Relaxed structures: P63/mcm Y5Si3(0001) on P-3m1 La2O2S(0001)

1 cell of Y5Si3(0001) on 4 of La2O2S(0001), with [2-1-10] along [11-20]; the film is strained by −4.2% and −4.2% in the plane and +2.5% along its normal. The learned potential PET-MAD placed the film on the substrate, for up to three pairs of terminations. DFT then relaxed up to 6 Å on each side of the interface, with the rest of the substrate held and the rest of the film rigid, and the same atoms of each slab alone.

The interface (24 La, 24 O, 12 S, 12 Si and 20 Y atoms), relaxed in r2SCAN+rVV10:
92
Lattice="8.0848 0 0 -4.0424 7.0017 0 0 0 46.08" pbc="T T F"
O -0.005 2.33 6.778
O 4.037 2.33 6.778
O -2.026 5.831 6.778
O 2.016 5.831 6.778
La 2.015 1.164 7.346
La 6.057 1.164 7.346
La -0.006 4.665 7.346
La 4.036 4.665 7.346
S 4.037 0.001 9.313
S 8.08 0.001 9.313
S 2.016 3.501 9.313
S 6.059 3.501 9.313
La -0.007 2.331 11.271
La 4.035 2.331 11.271
La -2.028 5.832 11.271
La 2.014 5.832 11.271
O 2.021 1.167 11.903
O 6.064 1.167 11.903
O 0 4.668 11.903
O 4.042 4.668 11.903
O 0 2.334 13.683
O 4.042 2.334 13.683
O -2.021 5.835 13.683
O 2.021 5.835 13.683
La 2.021 1.167 14.317
La 6.064 1.167 14.317
La 0 4.668 14.317
La 4.042 4.668 14.317
S 0 0 16.259
S 4.042 0 16.259
S -2.021 3.501 16.259
S 2.021 3.501 16.259
La 0 2.334 18.2
La 4.042 2.334 18.2
La -2.021 5.835 18.2
La 2.021 5.835 18.2
O 2.021 1.167 18.834
O 6.064 1.167 18.834
O 0 4.668 18.834
O 4.042 4.668 18.834
O 0 2.334 20.614
O 4.042 2.334 20.614
O -2.021 5.835 20.614
O 2.021 5.835 20.614
La 4.043 4.668 21.245
La 2.024 1.164 21.254
La 6.059 1.166 21.252
La -0.007 4.676 21.253
S 6.032 3.536 23.244
S 2.021 3.562 23.162
S 4.035 6.941 23.174
S 0.025 6.981 23.201
La -0.005 2.245 25.025
La 3.891 2.375 25.107
La 2.075 5.884 25.079
La -1.944 5.878 25.307
O 1.984 1.148 25.386
O 5.931 1.171 25.759
O 0.213 4.558 25.805
O 4.072 4.804 26.056
Y 5.657 1.457 27.92
Y 0.659 4.145 27.917
Y 4.237 4.669 28.337
Si 2.889 2.218 28.84
Si 1.993 6.245 29.598
Y 0.265 1.017 29.785
Si -1.311 3.518 29.797
Y -0.952 6.378 29.839
Y 4.934 1.771 31.125
Y 1.45 3.818 31.108
Si -0.496 2.052 32.708
Si 0.334 6.236 32.736
Y -1.934 4.536 32.788
Y 3.214 6.241 32.761
Y 2.094 0.921 33.088
Si 3.559 3.446 33.106
Y 5.168 1.557 34.522
Y 1.124 3.891 34.519
Y 0.147 0.922 36.121
Si 2.735 2.009 36.139
Si -1.307 3.44 36.136
Y 4.187 4.528 36.122
Y -0.957 6.226 36.125
Si 1.951 6.226 36.139
Y 5.169 1.558 37.812
Y 1.124 3.889 37.813
Si -0.425 1.903 39.159
Si 3.62 3.543 39.153
Si 0.179 6.225 39.154
Y 2.186 1.062 39.308
Y -1.856 4.388 39.314
Y 3.047 6.224 39.308

The strained slab of P63/mcm Y5Si3(0001) alone (12 Si and 20 Y atoms), relaxed in r2SCAN+rVV10:
32
Lattice="8.0848 0 0 -4.0424 7.0017 0 0 0 25.6" pbc="T T F"
Y 5.195 1.548 7.061
Y 1.09 3.92 7.061
Si 2.754 2.063 8.527
Si -1.277 3.408 8.571
Si 1.891 6.246 8.574
Y 0.133 0.942 8.956
Y 4.169 4.513 8.977
Y -0.949 6.235 8.955
Y 5.164 1.583 10.343
Y 1.133 3.909 10.343
Si -0.492 2.033 11.991
Si 3.559 3.456 12.01
Si 0.309 6.239 11.99
Y 2.106 0.94 12.122
Y -1.943 4.552 12.111
Y 3.216 6.241 12.109
Y 5.164 1.568 13.691
Y 1.12 3.902 13.688
Y 0.143 0.933 15.29
Si 2.73 2.02 15.309
Si -1.311 3.451 15.305
Y 4.183 4.539 15.291
Y -0.962 6.237 15.294
Si 1.947 6.237 15.308
Y 5.165 1.569 16.981
Y 1.12 3.9 16.982
Si -0.429 1.914 18.329
Si 3.615 3.554 18.322
Si 0.175 6.236 18.323
Y 2.182 1.073 18.477
Y -1.86 4.399 18.483
Y 3.043 6.235 18.478

The interface (24 La, 24 O, 12 S, 12 Si and 20 Y atoms), relaxed in r2SCAN+rVV10:
92
Lattice="8.0848 0 0 -4.0424 7.0017 0 0 0 46.08" pbc="T T F"
O -0.005 2.33 6.528
O 4.037 2.33 6.528
O -2.026 5.831 6.528
O 2.016 5.831 6.528
La 2.015 1.164 7.096
La 6.057 1.164 7.096
La -0.006 4.665 7.096
La 4.036 4.665 7.096
S 4.037 0.001 9.064
S 8.08 0.001 9.064
S 2.016 3.501 9.064
S 6.059 3.501 9.064
La -0.007 2.331 11.021
La 4.035 2.331 11.021
La -2.028 5.832 11.021
La 2.014 5.832 11.021
O 2.021 1.167 11.653
O 6.064 1.167 11.653
O 0 4.668 11.653
O 4.042 4.668 11.653
O 0 2.334 13.433
O 4.042 2.334 13.433
O -2.021 5.835 13.433
O 2.021 5.835 13.433
La 2.021 1.167 14.068
La 6.064 1.167 14.068
La 0 4.668 14.068
La 4.042 4.668 14.068
S 0 0 16.009
S 4.042 0 16.009
S -2.021 3.501 16.009
S 2.021 3.501 16.009
La 0 2.334 17.95
La 4.042 2.334 17.95
La -2.021 5.835 17.95
La 2.021 5.835 17.95
O 2.021 1.167 18.584
O 6.064 1.167 18.584
O 0 4.668 18.584
O 4.042 4.668 18.584
O 0 2.334 20.365
O 4.042 2.334 20.365
O -2.021 5.835 20.365
O 2.021 5.835 20.365
La 2.021 1.164 20.998
La 6.058 1.165 20.998
La -0.003 4.673 20.998
La 4.039 4.671 20.998
S 8.08 0.003 22.885
S 2.019 3.494 22.904
S 6.056 3.509 22.901
S -0.007 7 23.124
La -0.02 2.33 24.686
La 4.18 2.424 24.968
La 1.957 5.622 25.042
La -2.213 5.97 25.032
O 4.017 4.665 25.246
O 6.729 0.695 25.731
O 2.061 1.811 25.697
O -0.572 4.431 25.689
Y 7.038 0.528 27.903
Y 2.11 2.238 27.87
Y -0.929 4.168 27.857
Si 4.953 2.345 28.159
Si -2.453 6.535 28.249
Si 1.665 5.023 28.302
Y 4.072 0.01 29.603
Y 4.116 4.604 29.614
Y 1.02 0.594 31.244
Y 6.171 2.302 31.246
Y 1.03 4.007 31.236
Si 2.466 6.508 31.3
Si 3.271 2.309 31.376
Si -1.551 5.108 31.358
Y 4.096 4.646 32.958
Y 0.052 6.979 32.955
Y 7.163 0.627 34.523
Y 1.999 2.311 34.535
Y -0.919 3.994 34.531
Si 4.911 2.312 34.627
Si 1.666 5.104 34.619
Si -2.375 6.521 34.622
Y 4.093 4.65 36.244
Y 0.058 6.973 36.245
Y 1.023 0.624 37.698
Y 6.187 2.31 37.705
Y 1.023 4.001 37.71
Si 3.347 2.311 37.955
Si -1.599 5.167 37.966
Si 2.442 6.455 37.975
Y 4.095 4.645 39.526
Y 0.04 6.983 39.526

The strained slab of P63/mcm Y5Si3(0001) alone (12 Si and 20 Y atoms), relaxed in r2SCAN+rVV10:
32
Lattice="8.0848 0 0 -4.0424 7.0017 0 0 0 25.6" pbc="T T F"
Y 7.023 0.429 7.03
Y 2.164 2.304 6.986
Y -1.051 4.161 6.986
Si 5.014 2.295 7.174
Si -2.484 6.623 7.174
Si 1.558 4.967 7.279
Y 4.094 4.619 8.573
Y -0.012 6.988 8.573
Y 0.991 0.605 10.206
Y 6.149 2.294 10.204
Y 1 3.999 10.216
Si 3.252 2.312 10.303
Si -1.588 5.106 10.303
Si 2.443 6.5 10.256
Y 4.066 4.642 11.92
Y 0.022 6.976 11.918
Y 7.134 0.624 13.485
Y 1.969 2.308 13.498
Y -0.949 3.99 13.493
Si 4.881 2.309 13.589
Si 1.636 5.101 13.582
Si -2.405 6.518 13.584
Y 4.063 4.646 15.206
Y 0.028 6.97 15.207
Y 0.993 0.62 16.66
Y 6.157 2.307 16.667
Y 0.994 3.997 16.672
Si 3.317 2.308 16.917
Si -1.629 5.163 16.928
Si 2.413 6.452 16.937
Y 4.065 4.641 18.488
Y 0.01 6.98 18.488

The interface (24 La, 24 O, 12 S, 12 Si and 20 Y atoms), relaxed in r2SCAN+rVV10:
92
Lattice="8.0848 0 0 -4.0424 7.0017 0 0 0 48" pbc="T T F"
O -0.005 2.33 7.071
O 4.037 2.33 7.071
O -2.026 5.831 7.071
O 2.016 5.831 7.071
La 2.015 1.164 7.639
La 6.057 1.164 7.639
La -0.006 4.665 7.639
La 4.036 4.665 7.639
S 4.037 0.001 9.607
S 8.08 0.001 9.607
S 2.016 3.501 9.607
S 6.059 3.501 9.607
La -0.007 2.331 11.564
La 4.035 2.331 11.564
La -2.028 5.832 11.564
La 2.014 5.832 11.564
O 2.021 1.167 12.196
O 6.064 1.167 12.196
O 0 4.668 12.196
O 4.042 4.668 12.196
O 0 2.334 13.976
O 4.042 2.334 13.976
O -2.021 5.835 13.976
O 2.021 5.835 13.976
La 2.021 1.167 14.611
La 6.064 1.167 14.611
La 0 4.668 14.611
La 4.042 4.668 14.611
S 0 0 16.552
S 4.042 0 16.552
S -2.021 3.501 16.552
S 2.021 3.501 16.552
La 0 2.334 18.493
La 4.042 2.334 18.493
La -2.021 5.835 18.493
La 2.021 5.835 18.493
O 2.021 1.167 19.128
O 6.064 1.167 19.128
O 0 4.668 19.128
O 4.042 4.668 19.128
O 0 2.334 20.908
O 4.042 2.334 20.908
O -2.021 5.835 20.908
O 2.021 5.835 20.908
La 6.061 1.156 21.543
La 0.007 4.673 21.543
La 4.035 4.67 21.54
La 2.024 1.165 21.553
S 2.056 3.523 23.502
S 6.024 3.526 23.457
S 4.049 6.942 23.512
S -0.001 6.994 23.477
La -0.093 2.338 25.317
La 4.078 2.336 25.414
La -1.91 5.768 25.393
La 2 5.872 25.599
O 5.993 1.168 25.769
O 0.026 4.615 25.815
O 2.001 1.188 25.975
O 4.149 4.668 26.362
Y 1.769 1.102 28.099
Y 4.339 4.705 28.559
Si 7.317 0.358 29.157
Si -0.944 5.894 29.152
Y 4.649 1.323 29.739
Y -0.546 3.159 29.835
Si 2.36 3.026 30.033
Y 1.733 5.596 31.033
Y 1.456 0.396 31.16
Si 0.866 3.094 32.518
Y 3.737 3.116 32.726
Si 4.032 0.304 32.761
Y -1.424 4.779 32.914
Y 6.652 1.427 33.015
Si 4.005 5.883 33.05
Y 1.582 0.782 34.478
Y 1.584 5.45 34.481
Y 4.655 1.429 36.049
Si 7.26 0.339 36.131
Y -0.513 3.119 36.062
Si 2.404 3.091 36.134
Y 4.648 4.798 36.055
Si -0.87 5.917 36.123
Y 1.58 5.454 37.654
Y 1.585 0.776 37.843
Y 6.672 1.42 39.196
Y 3.638 3.055 39.188
Y -1.518 4.863 39.194
Si 4.103 0.256 39.39
Si 0.774 3.223 39.367
Si 3.911 5.857 39.38
Y 1.581 5.444 40.894

The strained slab of P63/mcm Y5Si3(0001) alone (12 Si and 20 Y atoms), relaxed in r2SCAN+rVV10:
32
Lattice="8.0848 0 0 -4.0424 7.0017 0 0 0 25.92" pbc="T T F"
Y 1.517 0.774 6.483
Si -0.941 5.915 7.882
Si 2.396 2.971 8.023
Si 7.326 0.351 8.079
Y 4.664 1.298 8.168
Y 4.564 4.772 8.235
Y -0.455 3.161 8.263
Y 1.56 5.411 9.571
Y 1.629 0.704 9.734
Si 4.039 0.261 11.317
Y 6.61 1.37 11.321
Si 0.776 3.073 11.276
Y 3.681 3.054 11.344
Si 3.994 5.848 11.274
Y -1.476 4.759 11.413
Y 1.588 0.726 12.961
Y 1.59 5.394 12.963
Y 4.661 1.373 14.531
Y -0.507 3.063 14.545
Y 4.654 4.742 14.537
Si 7.265 0.283 14.613
Si 2.409 3.035 14.617
Si -0.864 5.861 14.606
Y 1.586 5.398 16.136
Y 1.591 0.72 16.325
Y 6.678 1.364 17.678
Y 3.644 2.999 17.67
Y -1.512 4.807 17.677
Si 0.78 3.167 17.849
Si 4.109 0.2 17.872
Si 3.917 5.801 17.863
Y 1.587 5.388 19.376
